Relaxed structures from a DFT study of H at the Σ11 (113)[1-10] symmetric tilt grain boundary in fcc Rh

They can include metastable forms and reference structures, such as a clean host or a free molecule. Learned potentials proposed many of the starting structures, and made any amorphous part.

A periodic cell (HRh167), relaxed in r2SCAN with the first 21 atoms held:
168
Lattice="9.4061 4.4566 0 0 8.9132 0 0 0 27.7499" pbc="T T T"
Rh 1.344 3.24 0
Rh 4.031 3.24 0
Rh 6.719 3.24 0
Rh 0 7.696 0
Rh 2.687 7.696 0
Rh 5.375 7.696 0
Rh 8.062 7.696 0
Rh 0 1.211 1.266
Rh 1.344 5.667 1.266
Rh 4.031 5.668 1.266
Rh 6.719 5.668 1.266
Rh 2.687 10.124 1.266
Rh 5.375 10.124 1.266
Rh 8.062 10.124 1.266
Rh 0 1.211 26.484
Rh 1.344 5.667 26.484
Rh 4.031 5.668 26.484
Rh 6.719 5.668 26.484
Rh 2.687 10.124 26.484
Rh 5.375 10.124 26.484
Rh 8.062 10.124 26.484
Rh 2.686 3.65 2.328
Rh 5.373 3.651 2.33
Rh 1.342 8.105 2.328
Rh 4.03 8.106 2.329
Rh 6.717 8.107 2.331
Rh 9.404 8.107 2.328
Rh 8.059 12.562 2.329
Rh 1.343 1.628 3.509
Rh 2.687 6.085 3.511
Rh 5.376 6.086 3.513
Rh 8.061 6.086 3.512
Rh 4.031 10.542 3.511
Rh 6.716 10.543 3.513
Rh 9.405 10.541 3.511
Rh 2.687 8.508 4.649
Rh 9.404 12.964 4.649
Rh 1.342 4.052 4.652
Rh 4.029 4.053 4.651
Rh 6.717 4.053 4.653
Rh 5.374 8.509 4.653
Rh 8.06 8.51 4.651
Rh -0.001 2.027 5.794
Rh 2.683 2.028 5.795
Rh 1.341 6.484 5.798
Rh 4.03 6.483 5.797
Rh 6.723 6.486 5.809
Rh 5.365 10.943 5.808
Rh 8.058 10.94 5.797
Rh 2.684 4.46 6.948
Rh 5.373 4.459 6.947
Rh 8.063 4.458 6.941
Rh 1.343 8.918 6.944
Rh 4.027 8.916 6.941
Rh 6.716 8.916 6.947
Rh 9.405 8.916 6.948
Rh 1.343 2.439 8.097
Rh 4.026 2.436 8.096
Rh 2.687 6.891 8.09
Rh 5.374 6.889 8.091
Rh 8.065 6.891 8.094
Rh 6.715 11.345 8.093
Rh 9.404 11.347 8.089
Rh 0.004 0.416 9.233
Rh 4.026 4.865 9.241
Rh 6.722 4.856 9.242
Rh 2.68 9.331 9.237
Rh 5.367 9.313 9.243
Rh 8.061 9.321 9.242
Rh 1.342 4.875 9.259
Rh 0.027 2.843 10.389
Rh 2.655 2.844 10.402
Rh 5.36 2.835 10.375
Rh 1.342 7.297 10.383
Rh 4.023 7.289 10.375
Rh 6.726 7.292 10.374
Rh 8.063 11.745 10.373
Rh 8.074 5.283 11.541
Rh 1.345 0.842 11.562
Rh 2.662 5.245 11.568
Rh 0.023 5.255 11.563
Rh 5.368 5.271 11.553
Rh 4.013 9.744 11.552
Rh 6.722 9.725 11.554
Rh 3.989 3.252 12.605
Rh 6.706 3.255 12.606
Rh 2.689 7.713 12.614
Rh 5.374 7.711 12.607
Rh 8.102 7.715 12.601
Rh 9.394 12.17 12.61
H 0.337 2.949 13.504
Rh 0.003 1.205 13.853
Rh 1.342 5.7 13.867
Rh 4.021 5.663 13.859
Rh 6.712 5.676 13.869
Rh 2.692 10.141 13.861
Rh 5.371 10.13 13.871
Rh 8.061 10.133 13.862
Rh 1.353 3.284 14.993
Rh 4.03 3.247 15.125
Rh 6.717 3.254 15.137
Rh 2.691 7.708 15.136
Rh 5.368 7.707 15.137
Rh 8.044 7.713 15.142
Rh 9.401 12.166 15.137
Rh 1.347 0.83 16.165
Rh 0.007 5.27 16.182
Rh 2.676 5.264 16.179
Rh 5.372 5.271 16.192
Rh 8.063 5.27 16.198
Rh 4.027 9.727 16.195
Rh 6.717 9.73 16.194
Rh 0.012 2.838 17.353
Rh 2.682 2.836 17.357
Rh 5.373 2.836 17.371
Rh 1.344 7.289 17.372
Rh 4.029 7.29 17.378
Rh 6.717 7.292 17.372
Rh 8.062 11.748 17.377
Rh 0.004 0.41 18.508
Rh 1.344 4.866 18.507
Rh 4.027 4.866 18.509
Rh 6.718 4.865 18.514
Rh 2.682 9.323 18.508
Rh 5.372 9.323 18.514
Rh 8.064 9.323 18.509
Rh 1.344 2.438 19.648
Rh 4.026 2.437 19.65
Rh 8.071 6.894 19.644
Rh 0 6.892 19.659
Rh 2.688 6.893 19.66
Rh 5.377 6.892 19.66
Rh 6.718 11.348 19.66
Rh 0.001 4.461 20.804
Rh 2.686 4.461 20.805
Rh 5.375 4.461 20.803
Rh 8.063 4.461 20.804
Rh 1.343 8.917 20.804
Rh 4.03 8.917 20.805
Rh 6.719 8.916 20.803
Rh 6.721 6.485 21.948
Rh 5.37 10.942 21.947
Rh 0 2.029 21.95
Rh 2.685 2.028 21.951
Rh 1.342 6.484 21.953
Rh 4.03 6.484 21.954
Rh 8.06 10.94 21.953
Rh 1.343 4.054 23.099
Rh 4.03 4.054 23.098
Rh 6.718 4.054 23.096
Rh 2.686 8.511 23.099
Rh 5.374 8.51 23.096
Rh 8.062 8.511 23.098
Rh 9.405 12.967 23.099
Rh 1.343 1.629 24.239
Rh 2.687 6.085 24.24
Rh 5.374 6.085 24.24
Rh 8.061 6.086 24.238
Rh 4.031 10.542 24.239
Rh 6.717 10.542 24.24
Rh 9.405 10.542 24.24
Rh 2.686 3.649 25.422
Rh 5.373 3.649 25.421
Rh 1.342 8.106 25.422
Rh 4.029 8.106 25.421
Rh 6.716 8.106 25.421
Rh 9.404 8.106 25.422
Rh 8.06 12.562 25.421

A periodic cell (HRh168), relaxed in r2SCAN with the first 21 atoms held:
169
Lattice="9.4061 4.4566 0 0 8.9132 0 0 0 27.7499" pbc="T T T"
Rh 1.344 3.24 0
Rh 4.031 3.24 0
Rh 6.719 3.24 0
Rh 0 7.696 0
Rh 2.687 7.696 0
Rh 5.375 7.696 0
Rh 8.062 7.696 0
Rh 0 1.211 1.266
Rh 1.344 5.667 1.266
Rh 4.031 5.668 1.266
Rh 6.719 5.668 1.266
Rh 2.687 10.124 1.266
Rh 5.375 10.124 1.266
Rh 8.062 10.124 1.266
Rh 0 1.211 26.484
Rh 1.344 5.667 26.484
Rh 4.031 5.668 26.484
Rh 6.719 5.668 26.484
Rh 2.687 10.124 26.484
Rh 5.375 10.124 26.484
Rh 8.062 10.124 26.484
Rh 2.686 3.65 2.325
Rh 5.373 3.65 2.324
Rh 1.342 8.107 2.325
Rh 4.029 8.107 2.324
Rh 6.717 8.107 2.325
Rh 9.404 8.107 2.325
Rh 8.061 12.563 2.324
Rh 1.343 1.63 3.505
Rh -0.001 6.087 3.505
Rh 2.687 6.087 3.506
Rh 5.374 6.087 3.505
Rh 8.062 6.087 3.505
Rh 4.03 10.543 3.505
Rh 6.718 10.543 3.505
Rh 1.342 4.054 4.644
Rh 4.03 4.054 4.643
Rh 6.717 4.054 4.642
Rh 2.686 8.511 4.643
Rh 5.373 8.511 4.643
Rh 8.061 8.511 4.643
Rh 9.405 12.967 4.643
Rh 2.685 2.03 5.788
Rh 1.341 6.487 5.789
Rh 4.029 6.487 5.789
Rh 6.715 6.487 5.788
Rh 9.403 6.487 5.788
Rh 5.373 10.944 5.788
Rh 8.06 10.943 5.788
Rh 2.686 4.463 6.933
Rh 5.373 4.463 6.934
Rh 8.06 4.463 6.933
Rh 1.342 8.919 6.933
Rh 4.03 8.919 6.933
Rh 6.717 8.92 6.933
Rh 9.404 8.92 6.933
Rh 1.342 2.438 8.078
Rh 4.032 2.438 8.077
Rh -0.001 6.896 8.079
Rh 2.686 6.896 8.079
Rh 5.374 6.896 8.08
Rh 8.059 6.895 8.076
Rh 6.719 11.352 8.079
Rh 1.341 4.87 9.224
Rh 4.03 4.871 9.224
Rh 6.718 4.872 9.224
Rh 9.403 4.871 9.223
Rh 2.686 9.326 9.222
Rh 5.374 9.328 9.224
Rh 8.059 9.328 9.224
Rh 2.689 2.835 10.353
Rh 5.375 2.839 10.362
Rh 1.341 7.294 10.364
Rh 4.031 7.296 10.364
Rh 6.716 7.296 10.364
Rh 9.401 7.297 10.357
Rh 8.059 11.754 10.364
Rh 1.341 0.813 11.538
Rh 2.692 5.28 11.527
Rh 5.379 5.276 11.543
Rh 8.06 5.278 11.545
Rh 4.032 9.731 11.542
Rh 6.717 9.732 11.547
Rh 9.397 9.734 11.536
Rh 1.335 3.232 12.585
Rh 4.04 3.251 12.601
Rh 6.716 3.259 12.608
Rh 2.687 7.721 12.604
Rh 5.373 7.715 12.608
Rh 8.058 7.715 12.608
Rh 9.402 12.174 12.604
H 2.268 4.206 13.872
Rh 1.33 5.723 13.874
Rh 4.039 5.694 13.874
Rh 6.714 5.685 13.873
Rh 9.401 5.681 13.874
Rh 2.686 10.123 13.873
Rh 5.373 10.139 13.874
Rh 8.057 10.143 13.873
Rh 4.04 3.251 15.149
Rh 6.715 3.259 15.142
Rh 2.686 7.721 15.146
Rh 5.372 7.715 15.142
Rh 8.058 7.715 15.142
Rh 9.401 12.174 15.146
Rh 1.335 3.232 15.165
Rh 1.341 0.814 16.211
Rh 2.692 5.281 16.221
Rh 5.379 5.277 16.206
Rh 8.06 5.28 16.203
Rh 4.032 9.732 16.206
Rh 6.717 9.733 16.202
Rh 9.397 9.735 16.212
Rh 2.69 2.835 17.395
Rh 5.375 2.839 17.387
Rh 1.341 7.294 17.385
Rh 4.031 7.296 17.385
Rh 6.717 7.296 17.385
Rh 9.401 7.297 17.391
Rh 8.059 11.754 17.385
Rh 1.341 4.869 18.526
Rh 4.03 4.87 18.525
Rh 6.718 4.871 18.525
Rh 9.403 4.87 18.526
Rh 2.686 9.325 18.527
Rh 5.374 9.326 18.525
Rh 8.059 9.327 18.526
Rh 1.342 2.438 19.671
Rh 4.031 2.439 19.672
Rh 2.686 6.896 19.67
Rh 5.373 6.897 19.67
Rh 8.059 6.896 19.673
Rh 6.718 11.353 19.67
Rh 9.405 11.353 19.67
Rh 2.686 4.463 20.816
Rh 5.373 4.463 20.816
Rh 8.06 4.463 20.816
Rh 1.342 8.919 20.816
Rh 4.03 8.919 20.816
Rh 6.717 8.92 20.816
Rh 9.404 8.92 20.816
Rh 2.685 2.029 21.962
Rh 1.341 6.486 21.961
Rh 4.028 6.486 21.961
Rh 6.715 6.486 21.962
Rh 9.403 6.486 21.962
Rh 5.373 10.943 21.962
Rh 8.06 10.943 21.962
Rh 1.342 4.055 23.105
Rh 4.03 4.055 23.106
Rh 6.717 4.055 23.107
Rh 2.686 8.512 23.106
Rh 5.373 8.512 23.106
Rh 8.06 8.512 23.106
Rh 9.404 12.969 23.106
Rh 1.342 1.63 24.245
Rh 2.686 6.087 24.245
Rh 5.373 6.087 24.245
Rh 8.061 6.087 24.245
Rh 4.03 10.543 24.245
Rh 6.718 10.543 24.245
Rh 9.405 10.543 24.245
Rh 2.685 3.649 25.426
Rh 5.373 3.649 25.426
Rh 1.342 8.106 25.426
Rh 4.029 8.106 25.426
Rh 6.716 8.106 25.426
Rh 9.404 8.106 25.426
Rh 8.06 12.562 25.426

A slab (HRh168), relaxed in r2SCAN with the first 21 atoms held:
169
Lattice="9.4061 4.4566 0 0 8.9132 0 0 0 39.15" pbc="T T F"
Rh 1.341 5.662 18.885
Rh 4.028 5.662 18.885
Rh 6.716 5.662 18.885
Rh 9.403 5.662 18.885
Rh 2.685 10.119 18.885
Rh 5.372 10.119 18.885
Rh 8.059 10.119 18.885
Rh 1.341 3.236 20.149
Rh 4.028 3.236 20.149
Rh 6.716 3.236 20.149
Rh 2.685 7.693 20.149
Rh 5.372 7.693 20.149
Rh 8.059 7.693 20.149
Rh 9.403 12.149 20.149
Rh 1.341 5.663 21.413
Rh 4.028 5.664 21.413
Rh 6.716 5.664 21.413
Rh 9.403 5.664 21.413
Rh 2.685 10.12 21.413
Rh 5.372 10.12 21.413
Rh 8.059 10.12 21.413
Rh 1.339 5.705 6.479
Rh 4.027 5.705 6.479
Rh 6.714 5.705 6.479
Rh 9.401 5.705 6.479
Rh 2.683 10.162 6.479
Rh 5.37 10.162 6.479
Rh 8.058 10.162 6.479
Rh 1.341 3.26 7.442
Rh 4.028 3.26 7.442
Rh 6.716 3.26 7.442
Rh 2.684 7.717 7.442
Rh 5.372 7.717 7.442
Rh 8.059 7.717 7.442
Rh 9.403 12.173 7.442
Rh 1.34 0.795 8.648
Rh 2.684 5.252 8.648
Rh 5.371 5.252 8.648
Rh 8.059 5.252 8.648
Rh 4.027 9.709 8.648
Rh 6.715 9.709 8.648
Rh 9.402 9.709 8.648
Rh 2.683 2.84 9.777
Rh 5.371 2.84 9.777
Rh 1.34 7.296 9.777
Rh 4.027 7.296 9.777
Rh 6.715 7.296 9.777
Rh 9.402 7.296 9.777
Rh 8.058 11.753 9.777
Rh 1.341 4.868 10.913
Rh 4.028 4.868 10.914
Rh 6.715 4.868 10.914
Rh 9.403 4.868 10.914
Rh 2.684 9.325 10.914
Rh 5.372 9.325 10.914
Rh 8.059 9.325 10.914
Rh 1.339 2.437 12.053
Rh 4.027 2.437 12.053
Rh 2.683 6.893 12.053
Rh 5.37 6.893 12.053
Rh 8.058 6.893 12.053
Rh 6.714 11.35 12.053
Rh 9.402 11.35 12.053
Rh 2.683 4.461 13.218
Rh 5.37 4.461 13.218
Rh 8.058 4.461 13.218
Rh 1.339 8.918 13.218
Rh 4.027 8.918 13.218
Rh 6.714 8.918 13.218
Rh 9.402 8.918 13.218
Rh 2.683 2.029 14.352
Rh 1.339 6.485 14.352
Rh 4.027 6.485 14.352
Rh 6.714 6.485 14.352
Rh 9.402 6.485 14.352
Rh 5.37 10.942 14.352
Rh 8.058 10.942 14.352
Rh 1.34 4.05 15.505
Rh 4.027 4.05 15.505
Rh 6.715 4.05 15.505
Rh 2.683 8.507 15.505
Rh 5.371 8.507 15.505
Rh 8.058 8.507 15.505
Rh 9.402 12.963 15.505
Rh 1.34 1.625 16.642
Rh 2.684 6.081 16.642
Rh 5.371 6.081 16.642
Rh 8.059 6.081 16.642
Rh 4.027 10.538 16.642
Rh 6.715 10.538 16.642
Rh 9.402 10.538 16.642
Rh 2.684 3.644 17.822
Rh 5.371 3.644 17.822
Rh 1.34 8.101 17.822
Rh 4.028 8.101 17.822
Rh 6.715 8.101 17.822
Rh 9.402 8.101 17.822
Rh 8.059 12.558 17.821
Rh 2.683 3.645 22.473
Rh 5.37 3.645 22.474
Rh 1.339 8.102 22.473
Rh 4.027 8.102 22.474
Rh 6.715 8.101 22.474
Rh 9.402 8.102 22.473
Rh 8.058 12.558 22.473
Rh 1.34 1.625 23.655
Rh 2.683 6.082 23.655
Rh 5.371 6.082 23.656
Rh 8.058 6.081 23.655
Rh 4.027 10.539 23.655
Rh 6.715 10.538 23.655
Rh 9.402 10.539 23.656
Rh 1.341 4.052 24.797
Rh 4.026 4.052 24.797
Rh 6.713 4.051 24.798
Rh 2.683 8.509 24.798
Rh 5.37 8.508 24.796
Rh 8.06 8.508 24.798
Rh 9.403 12.964 24.796
Rh 2.683 2.028 25.938
Rh 1.339 6.484 25.936
Rh 4.026 6.484 25.935
Rh 6.714 6.483 25.936
Rh 9.404 6.483 25.936
Rh 5.367 10.94 25.936
Rh 8.057 10.94 25.936
Rh 2.683 4.459 27.098
Rh 5.37 4.458 27.095
Rh 8.059 4.458 27.095
Rh 1.341 8.916 27.098
Rh 4.025 8.916 27.097
Rh 6.712 8.915 27.095
Rh 9.402 8.915 27.095
Rh 1.341 2.436 28.246
Rh 4.026 2.436 28.246
Rh 0 6.89 28.24
Rh 2.683 6.889 28.242
Rh 5.367 6.891 28.24
Rh 8.053 6.889 28.231
Rh 6.72 11.345 28.231
Rh 1.343 4.861 29.377
Rh 4.024 4.862 29.376
Rh 6.714 4.86 29.367
Rh 9.402 4.862 29.369
Rh 2.683 9.318 29.377
Rh 5.371 9.318 29.369
Rh 8.058 9.317 29.367
Rh 2.684 2.821 30.522
Rh 5.373 2.817 30.495
Rh 1.342 7.269 30.51
Rh 4.025 7.269 30.51
Rh 6.713 7.273 30.5
Rh 9.399 7.273 30.496
Rh 8.059 11.73 30.501
Rh 1.332 0.826 31.701
Rh 2.685 5.307 31.746
Rh 5.386 5.28 31.699
Rh 8.061 5.281 31.706
Rh 4.037 9.739 31.701
Rh 6.713 9.738 31.707
Rh 9.388 9.736 31.698
Rh 1.306 3.26 32.705
Rh 4.061 3.259 32.706
Rh 6.715 3.267 32.668
Rh 5.372 7.728 32.673
Rh 8.056 7.723 32.668
Rh 2.683 7.755 32.679
Rh 9.4 12.185 32.673
H 2.683 4.253 33.343

A slab (HRh168), relaxed in r2SCAN with the first 21 atoms held:
169
Lattice="9.4061 4.4566 0 0 8.9132 0 0 0 39.15" pbc="T T F"
Rh 1.341 5.662 18.885
Rh 4.028 5.662 18.885
Rh 6.716 5.662 18.885
Rh 9.403 5.662 18.885
Rh 2.685 10.119 18.885
Rh 5.372 10.119 18.885
Rh 8.059 10.119 18.885
Rh 1.341 3.236 20.149
Rh 4.028 3.236 20.149
Rh 6.716 3.236 20.149
Rh 2.685 7.693 20.149
Rh 5.372 7.693 20.149
Rh 8.059 7.693 20.149
Rh 9.403 12.149 20.149
Rh 1.341 5.663 21.413
Rh 4.028 5.664 21.413
Rh 6.716 5.664 21.413
Rh 9.403 5.664 21.413
Rh 2.685 10.12 21.413
Rh 5.372 10.12 21.413
Rh 8.059 10.12 21.413
H 1.339 0.858 5.392
Rh 0 1.25 6.453
Rh 1.34 5.705 6.476
Rh 4.03 5.701 6.476
Rh 6.714 5.7 6.476
Rh 2.679 10.162 6.453
Rh 5.371 10.157 6.476
Rh 8.055 10.158 6.475
Rh 1.341 3.264 7.447
Rh 4.033 3.258 7.446
Rh 6.712 3.259 7.44
Rh 5.376 7.715 7.44
Rh 8.056 7.715 7.445
Rh 2.69 7.708 7.452
Rh 9.398 12.165 7.452
Rh 1.34 0.794 8.639
Rh 2.685 5.249 8.645
Rh 8.055 5.243 8.646
Rh 5.376 5.252 8.648
Rh 4.03 9.699 8.647
Rh 6.71 9.708 8.647
Rh 9.402 9.706 8.645
Rh 2.685 2.836 9.774
Rh 5.37 2.834 9.777
Rh 1.34 7.292 9.78
Rh 4.028 7.294 9.775
Rh 6.716 7.291 9.777
Rh 9.401 7.292 9.774
Rh 8.058 11.751 9.775
Rh 1.341 4.864 10.912
Rh 4.027 4.865 10.912
Rh 6.711 4.864 10.924
Rh 9.404 4.866 10.908
Rh 2.684 9.323 10.908
Rh 5.377 9.32 10.924
Rh 8.061 9.321 10.912
Rh 1.339 2.434 12.051
Rh 4.027 2.433 12.053
Rh 2.683 6.892 12.052
Rh 5.369 6.89 12.052
Rh 8.058 6.89 12.053
Rh 6.716 11.346 12.052
Rh 9.402 11.349 12.052
Rh 2.683 4.458 13.217
Rh 5.372 4.459 13.215
Rh 8.06 4.459 13.218
Rh 1.339 8.916 13.215
Rh 4.025 8.915 13.218
Rh 6.713 8.915 13.215
Rh 9.402 8.915 13.217
Rh 2.682 2.026 14.351
Rh 1.339 6.483 14.351
Rh 4.026 6.483 14.352
Rh 6.715 6.483 14.353
Rh 9.402 6.483 14.351
Rh 5.37 10.939 14.352
Rh 8.058 10.94 14.352
Rh 1.34 4.048 15.504
Rh 4.027 4.049 15.502
Rh 6.714 4.048 15.505
Rh 2.683 8.505 15.504
Rh 5.371 8.505 15.505
Rh 8.058 8.505 15.503
Rh 9.402 12.962 15.504
Rh 1.34 1.623 16.642
Rh 2.684 6.08 16.641
Rh 5.371 6.08 16.643
Rh 8.059 6.081 16.642
Rh 4.027 10.537 16.642
Rh 6.715 10.537 16.642
Rh 9.402 10.537 16.641
Rh 2.683 3.644 17.823
Rh 5.371 3.644 17.821
Rh 1.34 8.1 17.822
Rh 4.027 8.1 17.822
Rh 6.715 8.1 17.821
Rh 9.403 8.101 17.823
Rh 8.059 12.557 17.822
Rh 2.683 3.645 22.473
Rh 5.37 3.646 22.473
Rh 1.34 8.102 22.473
Rh 4.027 8.102 22.473
Rh 6.715 8.102 22.473
Rh 9.402 8.102 22.473
Rh 8.058 12.559 22.473
Rh 1.34 1.626 23.655
Rh 2.684 6.083 23.656
Rh 5.371 6.083 23.655
Rh 8.059 6.083 23.656
Rh 4.027 10.54 23.656
Rh 6.715 10.54 23.656
Rh 9.402 10.539 23.655
Rh 1.34 4.053 24.797
Rh 4.027 4.053 24.798
Rh 6.715 4.053 24.797
Rh 2.684 8.509 24.798
Rh 5.371 8.51 24.798
Rh 8.058 8.51 24.798
Rh 9.402 12.966 24.797
Rh 2.683 2.029 25.936
Rh 1.339 6.485 25.936
Rh 4.027 6.486 25.936
Rh 6.714 6.486 25.936
Rh 9.402 6.485 25.936
Rh 5.37 10.942 25.936
Rh 8.058 10.942 25.936
Rh 2.683 4.461 27.097
Rh 5.371 4.461 27.097
Rh 8.058 4.461 27.097
Rh 1.339 8.918 27.097
Rh 4.027 8.918 27.097
Rh 6.715 8.918 27.097
Rh 9.402 8.918 27.097
Rh 1.341 2.437 28.241
Rh 4.028 2.437 28.241
Rh 2.684 6.893 28.241
Rh 5.372 6.893 28.241
Rh 8.059 6.893 28.241
Rh 6.715 11.35 28.241
Rh 9.403 11.35 28.241
Rh 1.34 4.865 29.372
Rh 4.028 4.865 29.372
Rh 6.715 4.865 29.372
Rh 9.403 4.865 29.372
Rh 2.684 9.321 29.372
Rh 5.372 9.322 29.372
Rh 8.059 9.322 29.372
Rh 2.684 2.82 30.506
Rh 5.371 2.82 30.506
Rh 1.34 7.277 30.506
Rh 4.028 7.277 30.506
Rh 6.715 7.277 30.506
Rh 9.403 7.277 30.506
Rh 8.059 11.733 30.506
Rh 1.341 0.827 31.711
Rh 2.685 5.284 31.711
Rh 5.372 5.284 31.711
Rh 8.06 5.284 31.711
Rh 4.029 9.741 31.711
Rh 6.716 9.741 31.711
Rh 9.403 9.741 31.711
Rh 1.339 3.274 32.674
Rh 4.027 3.274 32.674
Rh 6.714 3.274 32.674
Rh 2.683 7.73 32.674
Rh 5.371 7.73 32.674
Rh 8.058 7.73 32.674
Rh 9.402 12.187 32.674

A slab (HRh168), relaxed in r2SCAN with the first 21 atoms held:
169
Lattice="9.4061 4.4566 0 0 8.9132 0 0 0 39.15" pbc="T T F"
Rh 1.341 5.662 18.885
Rh 4.028 5.662 18.885
Rh 6.716 5.662 18.885
Rh 9.403 5.662 18.885
Rh 2.685 10.119 18.885
Rh 5.372 10.119 18.885
Rh 8.059 10.119 18.885
Rh 1.341 3.236 20.149
Rh 4.028 3.236 20.149
Rh 6.716 3.236 20.149
Rh 2.685 7.693 20.149
Rh 5.372 7.693 20.149
Rh 8.059 7.693 20.149
Rh 9.403 12.149 20.149
Rh 1.341 5.663 21.413
Rh 4.028 5.664 21.413
Rh 6.716 5.664 21.413
Rh 9.403 5.664 21.413
Rh 2.685 10.12 21.413
Rh 5.372 10.12 21.413
Rh 8.059 10.12 21.413
H 2.684 3.049 6.212
Rh 1.333 5.726 6.476
Rh 4.034 5.726 6.476
Rh 6.71 5.699 6.481
Rh 9.38 5.687 6.476
Rh 2.683 10.104 6.46
Rh 5.393 10.144 6.476
Rh 8.062 10.155 6.481
Rh 1.313 3.269 7.409
Rh 4.057 3.268 7.408
Rh 6.721 3.252 7.441
Rh -0.001 7.716 7.441
Rh 2.685 7.714 7.444
Rh 5.37 7.716 7.44
Rh 8.054 7.708 7.441
Rh 1.341 0.797 8.646
Rh 2.684 5.245 8.647
Rh 4.027 9.71 8.646
Rh 5.369 5.245 8.651
Rh 8.057 5.245 8.651
Rh 6.716 9.702 8.651
Rh 9.405 9.702 8.651
Rh 2.684 2.836 9.771
Rh 5.369 2.834 9.773
Rh 1.34 7.292 9.775
Rh 4.027 7.292 9.776
Rh 6.715 7.292 9.779
Rh 9.404 7.291 9.773
Rh 8.058 11.748 9.779
Rh 1.341 4.863 10.912
Rh 4.027 4.863 10.912
Rh 6.713 4.863 10.914
Rh 9.402 4.864 10.912
Rh 2.684 9.321 10.912
Rh 5.372 9.32 10.912
Rh 8.062 9.32 10.914
Rh 1.339 2.433 12.051
Rh 4.028 2.433 12.051
Rh 2.683 6.888 12.053
Rh 5.37 6.889 12.053
Rh 8.056 6.889 12.057
Rh 6.717 11.345 12.057
Rh 9.403 11.346 12.053
Rh 2.683 4.458 13.217
Rh 5.37 4.457 13.218
Rh 8.059 4.458 13.216
Rh 1.34 8.914 13.216
Rh 4.026 8.915 13.216
Rh 6.713 8.915 13.216
Rh 9.402 8.914 13.218
Rh 2.683 2.026 14.351
Rh 1.34 6.482 14.351
Rh 4.027 6.482 14.352
Rh 6.714 6.482 14.351
Rh 9.403 6.483 14.351
Rh 5.369 10.939 14.351
Rh 8.057 10.939 14.351
Rh 1.34 4.048 15.505
Rh 4.027 4.048 15.505
Rh 6.714 4.047 15.505
Rh 2.683 8.505 15.504
Rh 5.37 8.505 15.504
Rh 8.059 8.504 15.505
Rh 9.403 12.961 15.504
Rh 1.34 1.623 16.642
Rh 2.684 6.08 16.642
Rh 5.372 6.08 16.641
Rh 8.059 6.08 16.642
Rh 4.027 10.537 16.642
Rh 6.715 10.536 16.642
Rh 9.401 10.537 16.641
Rh 2.684 3.644 17.822
Rh 5.371 3.644 17.822
Rh 1.34 8.1 17.822
Rh 4.028 8.1 17.822
Rh 6.715 8.1 17.821
Rh 9.402 8.101 17.822
Rh 8.059 12.557 17.821
Rh 2.683 3.645 22.473
Rh 5.371 3.645 22.473
Rh 1.34 8.102 22.473
Rh 4.027 8.102 22.473
Rh 6.714 8.102 22.473
Rh 9.402 8.102 22.473
Rh 8.058 12.558 22.473
Rh 1.34 1.626 23.655
Rh 2.684 6.082 23.656
Rh 5.371 6.082 23.655
Rh 8.059 6.082 23.655
Rh 4.027 10.539 23.656
Rh 6.715 10.539 23.655
Rh 9.402 10.539 23.655
Rh 1.34 4.052 24.797
Rh 4.027 4.052 24.797
Rh 6.715 4.052 24.797
Rh 2.683 8.509 24.797
Rh 5.371 8.509 24.797
Rh 8.059 8.509 24.797
Rh 9.402 12.965 24.797
Rh 2.683 2.028 25.936
Rh 1.339 6.485 25.936
Rh 4.027 6.484 25.936
Rh 6.714 6.484 25.936
Rh 9.402 6.484 25.936
Rh 5.37 10.941 25.936
Rh 8.058 10.941 25.936
Rh 2.683 4.46 27.097
Rh 5.371 4.46 27.097
Rh 8.058 4.46 27.097
Rh 1.339 8.917 27.097
Rh 4.027 8.917 27.097
Rh 6.714 8.917 27.097
Rh 9.402 8.917 27.097
Rh 1.34 2.435 28.241
Rh 4.028 2.435 28.241
Rh 2.684 6.892 28.241
Rh 5.372 6.892 28.241
Rh 8.059 6.892 28.241
Rh 6.715 11.349 28.241
Rh 9.403 11.349 28.241
Rh 1.34 4.863 29.372
Rh 4.028 4.863 29.372
Rh 6.715 4.863 29.372
Rh 9.402 4.863 29.372
Rh 2.684 9.32 29.372
Rh 5.371 9.32 29.372
Rh 8.059 9.32 29.372
Rh 2.684 2.819 30.505
Rh 5.371 2.819 30.505
Rh 1.34 7.275 30.505
Rh 4.028 7.275 30.505
Rh 6.715 7.275 30.505
Rh 9.402 7.275 30.505
Rh 8.059 11.732 30.505
Rh 1.341 0.826 31.71
Rh 2.685 5.282 31.71
Rh 5.372 5.282 31.71
Rh 8.06 5.282 31.71
Rh 4.029 9.739 31.71
Rh 6.716 9.739 31.71
Rh 9.403 9.739 31.71
Rh 1.339 3.272 32.673
Rh 4.027 3.272 32.673
Rh 6.714 3.272 32.673
Rh 2.683 7.729 32.673
Rh 5.371 7.729 32.673
Rh 8.058 7.729 32.673
Rh 9.402 12.185 32.673
